Relaxed structures from a DFT study of the intrinsic stacking fault on (111) in a random zinc-blende Zn0.667Be0.333Se alloy

They can include metastable forms and reference structures, such as a clean host or a free molecule. Learned potentials proposed many of the starting structures, and made any amorphous part.

The alloy (Be24Se72Zn48), relaxed in r2SCAN:
144
Lattice="11.6612 -6.7326 0 0 13.4652 0 -1.9435 1.1221 19.0691" pbc="T T T"
Zn 7.867 2.262 0.308
Be -0.007 9.022 0.342
Zn 11.607 -4.492 0.44
Zn 5.871 -1.204 0.412
Be 9.691 -1.061 0.362
Zn 3.935 2.253 0.404
Zn 5.883 5.643 0.411
Be 9.736 5.619 0.43
Be 3.862 8.945 0.432
Zn 1.871 12.233 0.4
Zn 1.926 5.715 0.452
Zn 7.735 8.965 0.492
Se 9.725 -1.136 2.614
Se -0.001 9.048 2.615
Se 7.776 2.254 2.744
Se 9.664 5.808 2.744
Se 3.973 8.887 2.75
Se 3.959 2.206 2.832
Se 1.768 12.402 2.829
Se 5.808 -1.367 2.857
Se 0.007 2.153 2.874
Se 2.131 5.694 2.884
Se 5.868 5.74 2.867
Se 7.616 8.895 2.941
Zn 9.721 3.487 3.538
Zn 0.02 6.773 3.502
Zn 9.658 -3.385 3.56
Zn 3.86 -0.095 3.617
Zn 7.752 -0.047 3.55
Zn 1.993 3.369 3.639
Be 3.987 6.752 3.614
Be 7.738 6.755 3.622
Be 5.756 9.975 3.631
Zn 1.995 10.09 3.564
Be -0.07 13.49 3.565
Zn 5.867 3.438 3.665
Se 0.001 0.061 5.816
Se 4.026 6.628 5.913
Se 7.662 6.688 5.914
Se 0.006 6.777 5.938
Se 5.658 9.954 5.924
Se 9.685 -3.318 5.976
Se 3.892 -0.176 6.049
Se 7.744 0.004 5.971
Se 9.601 3.508 5.981
Se 2.056 10.149 6.005
Se 2.137 3.418 6.067
Se 5.86 3.465 6.102
Be 7.737 4.557 6.728
Zn 2.055 7.828 6.715
Be 5.8 7.79 6.679
Zn 9.668 7.845 6.73
Zn 0.021 11.284 6.745
Zn 7.624 -2.296 6.753
Zn 9.697 1.2 6.768
Zn 0.054 4.486 6.786
Be 3.983 4.487 6.778
Be 3.896 11.171 6.786
Zn 1.974 1.102 6.862
Zn 5.788 1.127 6.85
Se 7.832 4.509 8.966
Se 5.815 7.822 8.954
Se 3.874 -2.121 9.082
Se 3.926 4.299 9.051
Se 1.982 7.812 9.138
Se 9.843 -5.498 9.174
Se 7.574 -2.185 9.186
Se 9.722 1.15 9.192
Se -0.015 4.316 9.212
Se 0.176 11.353 9.18
Se 5.692 1.026 9.291
Se 1.969 1.116 9.335
Be 5.734 -1.151 9.941
Zn 9.667 -1.169 9.93
Be 2.018 -1.083 9.945
Zn 7.696 2.27 9.95
Zn 1.983 5.509 9.902
Zn 5.842 5.56 9.9
Zn 9.759 5.662 9.917
Zn 3.918 9.045 9.938
Be 0.057 2.2 9.972
Be 3.896 2.204 9.963
Zn 0.059 9.044 9.954
Zn 7.736 8.96 9.952
Se 5.816 -1.32 12.197
Se 0.011 2.221 12.221
Se 4.051 2.32 12.236
Se 1.978 12.238 12.215
Se 9.682 -1.123 12.349
Se 1.973 5.634 12.313
Se 9.564 5.711 12.338
Se 7.666 2.341 12.393
Se 5.923 5.527 12.367
Se 7.577 8.839 12.404
Se 0.097 9.113 12.384
Se 3.865 9.093 12.407
Zn 9.635 -3.45 13.085
Zn 3.943 -0.002 13.052
Zn 7.667 0.004 13.082
Zn 2.006 3.345 13.09
Be 7.702 6.675 13.115
Zn 0.001 6.79 13.115
Zn 3.952 6.756 13.135
Be 5.778 10.053 13.085
Be 1.955 10.157 13.095
Zn 0.009 13.405 13.091
Be 5.854 3.397 13.169
Zn 9.699 3.441 13.189
Se 5.806 10.068 15.341
Se 7.757 6.554 15.366
Se 1.811 10.198 15.361
Se 9.716 -3.409 15.513
Se 4.057 0.085 15.499
Se 7.643 0.107 15.516
Se 2.103 3.412 15.525
Se 5.87 3.379 15.509
Se -0.058 6.776 15.535
Se 0.05 13.32 15.545
Se 9.706 3.532 15.623
Se 3.879 6.594 15.559
Zn 3.85 11.225 16.238
Zn 7.722 -2.209 16.295
Zn 2.008 1.107 16.302
Be 5.856 1.192 16.281
Zn 0.051 4.48 16.3
Be 3.969 4.457 16.264
Be 7.777 4.506 16.293
Zn 9.682 7.741 16.27
Zn 5.87 7.798 16.257
Zn 1.947 7.923 16.271
Be -0.007 11.2 16.317
Zn 9.641 1.211 16.36
Se 3.931 4.505 18.521
Se 5.916 1.067 18.569
Se 7.916 4.604 18.612
Se 0.014 11.04 18.632
Se 7.722 -2.087 18.74
Se 1.927 1.072 18.722
Se -0.013 4.53 18.727
Se 6.002 7.809 18.7
Se 9.586 7.789 18.706
Se 1.968 7.995 18.711
Se 3.743 11.089 18.682
Se 9.578 1.229 18.798

The alloy (Be24Se72Zn48), relaxed in r2SCAN:
144
Lattice="11.6612 -6.7326 0 0 13.4652 0 0 -2.2442 19.0683" pbc="T T T"
Zn 5.873 -1.117 0.377
Zn 9.768 -1.087 0.364
Be 0 2.282 0.408
Zn 7.816 2.308 0.376
Zn 3.899 2.356 0.423
Be 5.822 5.548 0.411
Zn 3.811 8.927 0.398
Be 0.019 9.032 0.376
Zn 1.893 12.313 0.407
Be 1.951 5.638 0.454
Zn 9.674 5.567 0.457
Zn 7.777 8.889 0.456
Se 0.024 2.216 2.65
Se 11.608 2.471 2.708
Se 5.926 5.498 2.739
Se 1.942 5.658 2.7
Se 1.958 -1.221 2.846
Se 5.905 -1.169 2.809
Se 9.706 -1.112 2.793
Se 7.817 2.378 2.835
Se 3.703 9.045 2.826
Se 7.735 -4.74 2.887
Se 4.094 2.325 2.86
Se 9.562 5.522 2.915
Zn 11.655 0.149 3.535
Zn 1.986 3.374 3.538
Zn 11.606 -6.777 3.554
Zn 5.791 -3.455 3.63
Zn 9.696 -3.426 3.562
Zn 3.943 -0.002 3.616
Be 5.941 3.378 3.608
Be 9.684 3.395 3.605
Be 7.701 6.593 3.626
Zn 3.957 6.724 3.56
Be 1.871 10.132 3.56
Zn 7.793 0.082 3.665
Se 1.943 10.16 5.812
Se 5.974 3.256 5.906
Se 9.605 3.318 5.903
Se 7.606 6.58 5.921
Se 11.629 -6.698 5.97
Se 9.691 -3.367 5.984
Se 11.545 0.15 5.982
Se 1.958 3.399 5.963
Se 4.009 6.787 6.004
Se 5.835 -3.542 6.056
Se 4.081 0.047 6.05
Se 7.799 0.1 6.1
Be 9.679 1.192 6.727
Be 7.746 4.419 6.675
Zn 4.01 4.464 6.713
Zn 11.608 4.47 6.729
Zn 1.97 7.918 6.745
Zn 9.571 -5.671 6.755
Zn 11.644 -2.161 6.764
Zn 1.998 1.103 6.785
Be 5.923 1.119 6.775
Be 5.846 7.803 6.79
Zn 3.915 -2.264 6.86
Zn 7.733 -2.238 6.851
Se 5.868 0.934 9.045
Se 9.772 1.141 8.965
Se 7.759 4.456 8.952
Se 3.932 4.447 9.135
Se 5.821 7.98 9.087
Se 9.517 -5.554 9.188
Se 1.922 0.946 9.207
Se 0.008 4.523 9.191
Se 2.118 7.989 9.181
Se 0.125 11.332 9.172
Se 3.911 -2.253 9.333
Se 7.632 -2.339 9.292
Be 7.682 -4.515 9.949
Zn 11.608 -4.529 9.924
Zn 9.637 -1.1 9.95
Zn 3.922 2.139 9.887
Zn 7.787 2.196 9.899
Zn 5.864 5.681 9.94
Zn 0.036 9.03 9.919
Be 2.004 -1.168 9.967
Be 5.833 -1.159 9.96
Zn 9.68 5.59 9.954
Zn 2.01 5.679 9.953
Be 3.961 9.011 9.951
Se 7.767 -4.683 12.208
Se 1.965 -1.143 12.212
Se 5.983 -1.038 12.232
Se 3.919 8.861 12.225
Se 11.623 -4.482 12.344
Se 3.913 2.262 12.295
Se 11.504 2.347 12.341
Se 9.598 -1.036 12.392
Se 7.874 2.168 12.366
Se 9.528 5.472 12.406
Se 2.05 5.741 12.384
Se 5.811 5.729 12.409
Zn 5.882 -3.364 13.036
Zn 11.592 -6.812 13.061
Zn 9.617 -3.364 13.121
Zn 3.946 -0.012 13.113
Be 9.65 3.317 13.14
Zn 1.95 3.417 13.106
Zn 5.889 3.387 13.105
Be 7.729 6.685 13.086
Be 3.902 6.778 13.125
Zn 1.951 10.045 13.08
Be 7.787 0.039 13.156
Zn 11.639 0.063 13.152
Se 7.759 6.695 15.336
Se 9.704 3.201 15.41
Se 3.754 6.807 15.411
Se 5.99 -3.261 15.476
Se 0.028 -0.035 15.483
Se 7.793 0.03 15.484
Se 5.795 3.223 15.52
Se 1.889 3.4 15.523
Se 1.987 9.974 15.53
Se 9.597 -3.259 15.566
Se 4.033 0.073 15.555
Se 11.64 0.153 15.575
Be 7.783 -2.141 16.25
Zn 7.763 4.417 16.25
Zn 5.812 7.878 16.213
Zn 9.695 -5.608 16.284
Zn 3.944 -2.242 16.299
Be 5.904 1.121 16.279
Be 9.715 1.106 16.253
Zn 11.639 4.41 16.305
Zn 3.881 4.507 16.342
Be 1.897 7.857 16.269
Zn 11.622 -2.145 16.38
Zn 1.978 1.133 16.367
Se 7.802 -2.198 18.512
Se 9.859 1.074 18.548
Se 1.833 7.799 18.548
Se 5.859 1.245 18.562
Se 11.61 -8.835 18.746
Se 9.8 -5.683 18.73
Se 3.869 -2.201 18.721
Se 7.633 4.37 18.692
Se 5.819 7.808 18.652
Se 1.813 1.231 18.807
Se 3.895 4.322 18.8
Se 0.155 4.605 18.82

The alloy (Be24Se72Zn48), relaxed in r2SCAN:
144
Lattice="11.6612 -6.7326 0 0 13.4652 0 1.9435 1.1221 19.0703" pbc="T T T"
Zn 7.786 2.242 0.327
Zn 0.079 9.034 0.315
Zn 5.792 -1.185 0.382
Zn 9.68 -1.198 0.418
Zn 3.876 2.262 0.416
Zn 9.747 5.635 0.431
Be 1.945 5.662 0.417
Zn 5.819 5.681 0.39
Be 3.88 9.008 0.398
Be 1.97 12.344 0.436
Zn 11.621 -4.514 0.49
Be 7.752 8.924 0.466
Se 1.97 5.592 2.654
Se 3.876 9.035 2.657
Se 1.898 12.541 2.748
Se 5.672 -1.056 2.816
Se 7.837 2.198 2.765
Se 11.656 2.273 2.755
Se 6.024 5.676 2.838
Se 7.861 8.87 2.771
Se 11.505 -4.571 2.944
Se 9.671 -1.365 2.861
Se 3.914 2.159 2.853
Se 9.753 5.736 2.877
Be 3.832 0.03 3.55
Zn 11.632 -0.043 3.533
Zn 3.933 6.755 3.521
Be 9.641 -3.494 3.637
Zn 7.743 -0.078 3.628
Zn 1.896 3.332 3.561
Zn 5.894 3.365 3.628
Be 7.869 6.737 3.614
Be 11.629 6.755 3.625
Zn 5.883 10.094 3.561
Zn 1.94 10.226 3.558
Zn 9.731 3.429 3.655
Se 3.893 0.062 5.805
Se 9.548 -3.512 5.926
Se 7.908 6.623 5.912
Se 11.548 6.684 5.916
Se 11.633 0.004 5.962
Se 1.916 3.405 5.977
Se 3.903 6.772 5.95
Se 1.826 10.241 5.997
Se 5.946 10.155 6.004
Se 7.783 -0.169 6.053
Se 6.031 3.415 6.055
Se 9.74 3.46 6.094
Zn 11.517 -2.296 6.747
Zn 1.896 1.104 6.729
Be 11.617 4.553 6.73
Zn 5.947 7.835 6.72
Be 9.686 7.787 6.677
Zn 3.91 11.288 6.745
Be 7.786 -2.292 6.783
Zn 3.947 4.479 6.782
Be 7.87 4.485 6.779
Zn 1.924 7.928 6.769
Zn 5.86 1.103 6.86
Zn 9.683 1.128 6.854
Se 11.708 4.505 8.969
Se 9.699 7.822 8.954
Se 7.763 -2.121 9.078
Se 7.814 4.297 9.05
Se 5.866 7.814 9.14
Se 11.461 -2.185 9.181
Se 2.068 1.23 9.172
Se 3.871 4.317 9.207
Se 1.95 7.883 9.196
Se 4.059 11.356 9.18
Se 9.581 1.03 9.294
Se 5.854 1.115 9.331
Zn 11.625 -4.505 9.947
Be 5.908 -1.087 9.94
Be 9.623 -1.145 9.939
Zn 5.873 5.507 9.895
Zn 1.891 5.563 9.929
Zn 9.725 5.565 9.91
Zn 7.802 9.046 9.935
Zn 1.975 12.39 9.917
Be 3.944 2.203 9.964
Be 7.779 2.202 9.963
Zn 11.587 2.268 9.964
Zn 3.947 9.05 9.961
Se 9.705 -1.311 12.193
Se 5.872 -1.235 12.208
Se 3.901 2.23 12.209
Se 7.932 2.316 12.236
Se 1.906 5.611 12.348
Se 5.873 5.628 12.305
Se 1.781 12.437 12.339
Se 11.469 -4.619 12.399
Se 11.559 2.34 12.409
Se 9.811 5.537 12.378
Se 3.994 9.117 12.394
Se 7.75 9.091 12.403
Zn 3.896 -0.059 13.035
Be 9.661 -3.405 13.059
Zn 7.824 -0.007 13.057
Zn 11.557 0.002 13.106
Zn 1.868 3.286 13.087
Zn 5.891 3.345 13.102
Be 11.592 6.691 13.128
Zn 3.901 6.784 13.085
Be 5.853 10.156 13.117
Be 9.732 3.398 13.158
Zn 7.836 6.76 13.152
Zn 1.936 10.171 13.213
Se 9.678 -3.388 15.297
Se 11.649 6.579 15.39
Se 5.719 10.201 15.403
Se 3.946 -0.132 15.475
Se 7.919 0.076 15.507
Se 11.524 0.094 15.547
Se 1.952 3.323 15.519
Se 5.973 3.419 15.541
Se 9.73 3.379 15.476
Se 3.845 6.763 15.497
Se 7.75 6.605 15.58
Se 1.954 10.266 15.65
Be 11.636 4.49 16.232
Zn 9.739 7.832 16.245
Zn 7.767 -2.245 16.302
Zn 11.593 -2.25 16.273
Zn 1.955 1.009 16.281
Zn 5.866 1.11 16.3
Be 9.713 1.198 16.256
Zn 3.926 4.498 16.343
Be 7.838 4.462 16.271
Zn 1.895 7.92 16.339
Zn 5.806 7.917 16.327
Be 3.918 11.266 16.316
Se 9.692 1.094 18.523
Se 7.765 4.523 18.536
Se 11.674 4.521 18.496
Se 4.058 11.325 18.632
Se 11.501 -2.38 18.713
Se 2.099 1.045 18.722
Se 5.706 1.07 18.724
Se 9.747 7.989 18.687
Se 3.847 4.645 18.778
Se 2.019 7.785 18.769
Se 5.698 7.97 18.779
Se 7.784 11.039 18.766

The alloy (Be24Se72Zn48), relaxed in r2SCAN:
144
Lattice="11.6612 -6.7326 0 0 13.4652 0 0 -2.2442 19.0643" pbc="T T T"
Zn 7.8 -2.224 0.349
Zn 9.771 1.177 0.344
Zn 1.894 1.093 0.408
Zn 5.868 1.175 0.363
Be 11.641 4.378 0.359
Be 0.047 4.531 0.43
Zn 7.79 4.524 0.423
Zn 3.921 4.554 0.414
Be 1.959 7.901 0.417
Be 5.834 7.861 0.405
Zn 3.814 11.111 0.395
Zn 9.687 -5.631 0.451
Se 11.615 4.296 2.693
Se 0.004 4.531 2.68
Se 5.992 7.763 2.667
Se 1.994 7.987 2.695
Se 3.748 -2.323 2.832
Se 7.715 -2.163 2.787
Se 1.896 1.084 2.828
Se 5.832 1.297 2.801
Se 9.678 1.307 2.787
Se 9.553 -5.726 2.882
Se 4.078 4.431 2.863
Se 7.798 4.477 2.899
Zn -0.001 6.834 3.539
Be 1.884 10.091 3.514
Zn 11.591 -6.874 3.552
Zn 5.795 -3.447 3.582
Zn 9.687 -3.368 3.558
Zn 3.919 -0.001 3.613
Zn 1.978 3.39 3.573
Be 5.927 3.372 3.642
Be 9.693 3.386 3.588
Be 7.722 6.645 3.606
Zn 3.96 6.775 3.559
Zn 7.761 0.101 3.658
Se 1.939 10.158 5.785
Se 5.967 3.251 5.935
Se 9.598 3.331 5.899
Se 7.6 6.601 5.913
Se 11.627 -6.737 5.975
Se 5.843 -3.542 6.02
Se 9.698 -3.358 5.986
Se 4.09 0.04 6.047
Se 11.54 0.134 5.987
Se 1.962 3.4 6
Se 4.001 6.812 6.006
Se 7.796 0.101 6.097
Zn 9.581 -5.671 6.745
Be 9.675 1.195 6.718
Be 7.743 4.433 6.676
Zn 4.009 4.486 6.726
Zn 1.956 7.926 6.748
Zn 3.916 -2.277 6.842
Zn 7.734 -2.238 6.845
Zn 11.646 -2.167 6.797
Zn 1.994 1.085 6.778
Be 5.923 1.115 6.789
Zn 11.611 4.443 6.751
Be 5.845 7.818 6.785
Se 9.768 1.144 8.96
Se 7.76 4.465 8.952
Se 5.866 0.931 9.051
Se 3.933 4.457 9.149
Se 5.822 7.985 9.08
Se 9.524 -5.551 9.181
Se 1.924 0.94 9.206
Se 0.007 4.518 9.217
Se 2.113 7.989 9.182
Se 0.125 11.32 9.185
Se 3.911 -2.256 9.319
Se 7.631 -2.338 9.284
Be 7.684 -4.512 9.938
Zn 11.613 -4.54 9.941
Zn 9.633 -1.095 9.947
Zn 3.92 2.143 9.886
Zn 7.782 2.202 9.895
Zn 5.867 5.69 9.947
Zn 0.031 9.019 9.931
Be 3.961 9.014 9.942
Be 2.004 -1.173 9.967
Be 5.832 -1.164 9.958
Zn 9.683 5.596 9.951
Zn 2.008 5.683 9.966
Se 7.77 -4.676 12.194
Se 1.962 -1.151 12.214
Se 5.985 -1.045 12.228
Se 3.922 8.867 12.215
Se 3.917 2.263 12.297
Se 11.631 -4.495 12.363
Se 9.601 -1.029 12.389
Se 7.863 2.173 12.361
Se 11.498 2.34 12.352
Se 9.526 5.478 12.402
Se 2.046 5.748 12.398
Se 5.813 5.738 12.418
Zn 5.886 -3.369 13.041
Zn 11.591 -6.828 13.088
Zn 9.621 -3.36 13.105
Zn 3.945 -0.018 13.097
Be 7.787 0.039 13.147
Be 9.639 3.32 13.125
Zn 1.958 3.42 13.112
Zn 5.884 3.396 13.125
Be 7.733 6.701 13.082
Be 3.901 6.792 13.119
Zn 1.951 10.034 13.079
Zn 11.635 0.062 13.186
Se 7.773 6.725 15.331
Se 9.68 3.207 15.384
Se 3.752 6.834 15.399
Se 5.997 -3.283 15.485
Se 9.599 -3.255 15.546
Se 0.024 -0.077 15.517
Se 4.033 0.049 15.535
Se 7.792 0.025 15.47
Se 5.79 3.232 15.546
Se 1.913 3.399 15.53
Se 1.992 9.948 15.529
Se 11.626 0.143 15.617
Be 7.785 -2.145 16.239
Be 5.904 1.099 16.245
Be 9.69 1.132 16.244
Zn 7.763 4.454 16.231
Zn 5.813 7.86 16.244
Zn 9.716 -5.585 16.29
Zn 3.948 -2.263 16.284
Zn 1.985 1.118 16.33
Zn 11.637 4.348 16.301
Zn 3.884 4.56 16.335
Be 1.893 7.841 16.3
Zn 11.624 -2.176 16.376
Se 7.809 -2.204 18.489
Se 5.848 1.168 18.491
Se 9.786 1.213 18.525
Se 1.808 7.753 18.595
Se 9.882 -5.551 18.733
Se 3.893 -2.286 18.7
Se 11.619 4.282 18.742
Se 7.645 4.582 18.662
Se 5.838 7.722 18.689
Se 1.86 1.189 18.762
Se 0.155 4.443 18.811
Se 3.887 4.674 18.787

The alloy (Be24Se72Zn48), relaxed in r2SCAN:
144
Lattice="11.6612 -6.7326 0 0 13.4652 0 1.9435 1.1221 19.0707" pbc="T T T"
Zn 7.833 -2.251 0.349
Zn 9.766 1.161 0.327
Be 11.646 4.461 0.323
Zn 3.881 4.562 0.349
Zn 7.791 4.562 0.336
Be 11.661 -2.249 0.448
Zn 5.833 1.131 0.376
Be 1.948 7.888 0.394
Be 5.843 7.885 0.436
Zn 3.825 11.149 0.414
Zn 1.875 1.072 0.477
Zn 9.719 7.859 0.492
Se 11.632 4.638 2.629
Se 1.947 7.908 2.647
Se 11.51 -2.359 2.722
Se 6.008 7.803 2.721
Se 7.94 -2.332 2.79
Se 5.707 1.054 2.821
Se 9.65 1.192 2.765
Se 3.869 4.452 2.781
Se 7.777 4.649 2.784
Se 1.898 0.94 2.919
Se 9.745 7.839 2.944
Se 3.933 11.331 2.855
Zn 11.633 -0.025 3.497
Zn 3.935 6.764 3.519
Be 9.702 -3.444 3.614
Zn 7.739 -0.055 3.619
Be 3.858 -0.007 3.592
Zn 1.872 3.301 3.557
Zn 5.872 3.365 3.621
Zn 9.734 3.467 3.612
Be 7.847 6.738 3.599
Be 11.622 6.702 3.601
Zn 5.909 10.088 3.597
Zn 1.896 10.186 3.555
Se 3.911 0.063 5.845
Se 9.573 -3.497 5.918
Se 11.641 0.001 5.938
Se 7.897 6.619 5.908
Se 11.533 6.666 5.908
Se 7.792 -0.17 6.046
Se 1.91 3.385 5.978
Se 3.911 6.774 5.956
Se 1.806 10.232 5.997
Se 5.956 10.158 6.037
Se 6.033 3.41 6.05
Se 9.742 3.468 6.064
Zn 1.885 1.085 6.735
Be 11.607 4.547 6.735
Zn 5.949 7.835 6.74
Be 9.682 7.789 6.666
Be 7.803 -2.286 6.791
Zn 11.532 -2.287 6.76
Zn 9.694 1.134 6.832
Zn 3.942 4.471 6.773
Be 7.869 4.485 6.77
Zn 1.925 7.919 6.771
Zn 3.901 11.275 6.755
Zn 5.88 1.103 6.878
Se 9.696 7.827 8.945
Se 7.815 4.296 9.041
Se 11.706 4.506 8.971
Se 7.77 -2.117 9.086
Se 11.47 -2.179 9.189
Se 2.065 1.223 9.176
Se 3.872 4.309 9.202
Se 5.872 7.813 9.158
Se 1.952 7.882 9.196
Se 4.056 11.35 9.191
Se 9.583 1.032 9.277
Se 5.862 1.112 9.34
Zn 11.621 -4.506 9.942
Be 5.907 -1.09 9.947
Be 9.629 -1.14 9.939
Zn 5.871 5.5 9.894
Zn 1.902 5.565 9.938
Zn 9.721 5.568 9.9
Zn 7.807 9.051 9.948
Zn 1.973 12.387 9.929
Be 3.946 2.194 9.962
Be 7.785 2.204 9.96
Zn 11.584 2.267 9.952
Zn 3.947 9.043 9.973
Se 9.711 -1.307 12.194
Se 5.866 -1.235 12.217
Se 3.905 2.214 12.206
Se 7.932 2.321 12.233
Se 5.863 5.628 12.304
Se 11.462 -4.623 12.394
Se 11.548 2.339 12.394
Se 9.802 5.536 12.367
Se 1.914 5.613 12.358
Se 3.987 9.108 12.406
Se 7.751 9.098 12.42
Se 1.775 12.435 12.35
Zn 7.828 -0.004 13.046
Be 9.669 -3.398 13.074
Zn 3.89 -0.068 13.069
Zn 11.562 0.008 13.104
Zn 1.87 3.275 13.056
Zn 5.887 3.347 13.097
Be 11.577 6.686 13.125
Zn 3.903 6.781 13.126
Zn 7.828 6.758 13.143
Be 5.842 10.158 13.124
Be 9.731 3.403 13.156
Zn 1.92 10.161 13.199
Se 9.706 -3.366 15.32
Se 11.619 6.574 15.384
Se 5.697 10.207 15.407
Se 3.929 -0.153 15.517
Se 7.933 0.087 15.491
Se 11.538 0.117 15.544
Se 1.967 3.301 15.479
Se 5.971 3.424 15.535
Se 9.737 3.39 15.483
Se 3.864 6.761 15.545
Se 7.745 6.598 15.568
Se 1.917 10.237 15.633
Be 9.72 1.217 16.249
Zn 9.715 7.84 16.24
Zn 7.754 -2.233 16.261
Zn 11.658 -2.22 16.25
Zn 1.919 1.002 16.258
Zn 5.876 1.111 16.265
Zn 3.915 4.473 16.344
Be 7.846 4.456 16.264
Be 11.642 4.497 16.254
Zn 5.838 7.935 16.335
Be 3.841 11.215 16.318
Zn 1.906 7.909 16.385
Se 9.737 1.146 18.503
Se 7.78 4.512 18.515
Se 11.743 4.581 18.532
Se 3.757 11.139 18.624
Se 11.825 -2.201 18.682
Se 5.796 1.093 18.675
Se 13.558 7.693 18.691
Se 9.608 8.002 18.674
Se 7.781 11.106 18.712
Se 3.767 4.523 18.779
Se 2.09 7.776 18.82
Se 5.842 8.058 18.783

The alloy (Be24Se72Zn48), relaxed in r2SCAN:
144
Lattice="11.6612 -6.7326 0 0 13.4652 0 -1.9435 1.1221 19.0706" pbc="T T T"
Zn 5.848 1.157 0.345
Zn 9.783 1.157 0.328
Zn 7.783 4.564 0.34
Be 0.006 11.177 0.338
Zn 7.776 -2.254 0.388
Zn 1.871 1.091 0.433
Be 0.043 4.512 0.418
Zn 3.891 4.591 0.366
Be 1.994 7.866 0.429
Zn 3.851 11.106 0.374
Zn 9.708 7.835 0.473
Be 5.807 7.892 0.464
Se -0.034 4.46 2.663
Se 2.116 7.808 2.713
Se 0.046 11.318 2.65
Se 7.611 -2.349 2.836
Se 5.782 1.195 2.779
Se 9.702 1.17 2.764
Se 3.897 4.651 2.808
Se 7.752 4.665 2.787
Se 5.857 7.85 2.795
Se 4.04 11.113 2.802
Se 1.803 1.046 2.866
Se 9.68 7.683 2.911
Zn 0.056 6.742 3.512
Zn 9.672 -3.426 3.557
Zn 3.86 -0.063 3.606
Zn 7.728 -0.02 3.582
Zn 1.952 3.386 3.596
Zn 9.727 3.476 3.57
Be 7.721 6.748 3.605
Be 3.976 6.757 3.564
Be 5.797 9.99 3.609
Zn 1.98 10.101 3.565
Be -0.039 13.424 3.554
Zn 5.835 3.46 3.657
Se 0.014 0.034 5.817
Se 4.019 6.628 5.884
Se 7.636 6.693 5.91
Se 5.676 9.953 5.915
Se 9.702 -3.347 5.978
Se 3.906 -0.173 6.04
Se 7.749 0.001 6.004
Se 2.138 3.411 6.032
Se 9.597 3.506 6.01
Se 0.033 6.757 5.951
Se 2.051 10.16 6.011
Se 5.851 3.465 6.096
Be 7.724 4.56 6.732
Zn 2.067 7.836 6.719
Be 5.789 7.793 6.674
Zn 9.668 7.814 6.725
Zn 7.644 -2.31 6.759
Zn 9.717 1.188 6.774
Zn 0.063 4.466 6.792
Be 3.974 4.491 6.762
Be 3.905 11.174 6.777
Zn 0.018 11.273 6.779
Zn 1.98 1.095 6.852
Zn 5.792 1.132 6.861
Se 3.919 4.299 9.036
Se 7.821 4.509 8.971
Se 5.805 7.824 8.95
Se 3.878 -2.119 9.078
Se 1.986 7.816 9.141
Se 9.841 -5.511 9.17
Se 7.579 -2.19 9.191
Se 9.729 1.147 9.201
Se -0.018 4.31 9.214
Se 0.17 11.352 9.205
Se 5.69 1.03 9.297
Se 1.969 1.114 9.325
Zn 9.667 -1.171 9.94
Be 2.022 -1.085 9.945
Be 5.738 -1.147 9.941
Zn 1.981 5.508 9.891
Zn 5.83 5.563 9.897
Zn 9.745 5.658 9.935
Zn 7.735 8.951 9.945
Zn 3.917 9.052 9.946
Be 0.057 2.192 9.965
Be 3.89 2.207 9.959
Zn 7.699 2.267 9.953
Zn 0.063 9.04 9.97
Se 5.826 -1.31 12.197
Se 0.015 2.213 12.212
Se 4.043 2.323 12.231
Se 1.983 12.235 12.215
Se 1.977 5.628 12.3
Se 9.687 -1.124 12.361
Se 7.662 2.335 12.398
Se 5.918 5.533 12.365
Se 9.551 5.705 12.357
Se 7.58 8.838 12.396
Se 0.101 9.111 12.4
Se 3.867 9.101 12.416
Zn 3.944 -0.001 13.047
Zn 9.642 -3.458 13.073
Zn 7.677 0.004 13.113
Zn 2 3.345 13.095
Be 7.689 6.684 13.131
Zn 0.016 6.783 13.114
Zn 3.945 6.76 13.13
Be 5.79 10.065 13.073
Be 1.955 10.16 13.115
Zn 0.007 13.396 13.076
Be 5.845 3.402 13.158
Zn 9.694 3.429 13.196
Se 5.833 -3.369 15.318
Se 7.722 6.576 15.393
Se 1.805 10.209 15.391
Se 9.732 -3.427 15.5
Se 4.047 0.088 15.492
Se 2.086 3.415 15.532
Se 5.85 3.389 15.489
Se -0.025 6.765 15.531
Se 0.045 13.31 15.526
Se 7.656 0.114 15.556
Se 9.687 3.511 15.631
Se 3.856 6.599 15.553
Zn 3.872 11.223 16.223
Zn 7.764 -2.215 16.299
Zn 1.992 1.105 16.286
Be 5.838 1.212 16.256
Zn 0.038 4.479 16.324
Be 3.954 4.462 16.255
Be 7.751 4.5 16.263
Zn 9.69 7.729 16.258
Zn 5.813 7.843 16.251
Zn 1.952 7.937 16.309
Be -0.048 11.208 16.321
Zn 9.688 1.188 16.382
Se 5.86 1.14 18.511
Se 3.886 4.532 18.501
Se 7.858 4.583 18.547
Se -0.124 11.116 18.632
Se 7.925 -2.185 18.743
Se 1.92 1.08 18.702
Se 9.673 7.678 18.688
Se 5.691 8.004 18.689
Se 3.902 11.077 18.662
Se -0.09 4.541 18.754
Se -1.769 7.796 18.815
Se 1.964 8.063 18.754
